Relaxed point defects in Sc2InRh (Fm-3m)

Each is one defect in a periodic cell, named by the atoms that it adds and removes. Nearby atoms may have rearranged, and its site needn't be the most stable one. Unless it was free, the lattice is the bulk crystal's, which may come from another functional.

One In vacancy (In11Rh12Sc24), relaxed in r2SCAN:
47
Lattice="0 6.7648 -6.7648 0 -6.7648 -6.7648 -10.1472 0 10.1472" pbc="T T T"
Rh -0.006 0 -10.125
Sc -1.708 -1.699 -8.479
Sc -1.708 1.699 -8.479
In -3.332 -3.415 -6.762
Rh 0 -3.362 -6.765
Rh -3.391 0 -6.762
In 0 0 -6.765
In -3.332 3.415 -6.762
Rh 0 3.362 -6.765
In -6.762 0 -6.723
Sc -1.586 -5.174 -5.166
Sc -1.586 5.174 -5.166
Sc -5.062 -1.712 -5.077
Sc -5.062 1.712 -5.077
Sc -1.703 -1.695 -5.046
Sc -1.703 1.695 -5.046
Rh -3.371 -3.384 -3.385
In 0 -3.382 -3.382
Rh -6.745 0 -3.377
Rh -3.371 3.384 -3.385
In 0 3.382 -3.382
In -3.402 0 -3.336
Sc -8.564 -1.589 -1.783
Sc -8.564 1.589 -1.783
Sc -5.074 -5.063 -1.691
Sc -5.074 -1.727 -1.691
Sc -5.074 1.727 -1.691
Sc -5.074 5.063 -1.691
Sc -1.583 -1.589 -1.599
Sc -1.583 1.589 -1.599
Rh -6.777 -3.384 0.003
In -6.746 0 -0.046
Rh -3.402 0 -0.006
Rh -6.777 3.384 0.003
Sc -8.444 -1.695 1.664
Sc -5.085 -1.712 1.695
Sc -8.444 1.695 1.664
Sc -5.085 1.712 1.695
Sc -8.561 -5.174 1.784
Sc -8.561 5.174 1.784
In -3.385 0 3.34
In -6.816 -3.415 3.379
Rh -6.756 0 3.38
In -6.816 3.415 3.379
Sc -8.44 -1.699 5.097
Sc -8.44 1.699 5.097
Rh -10.141 0 6.742
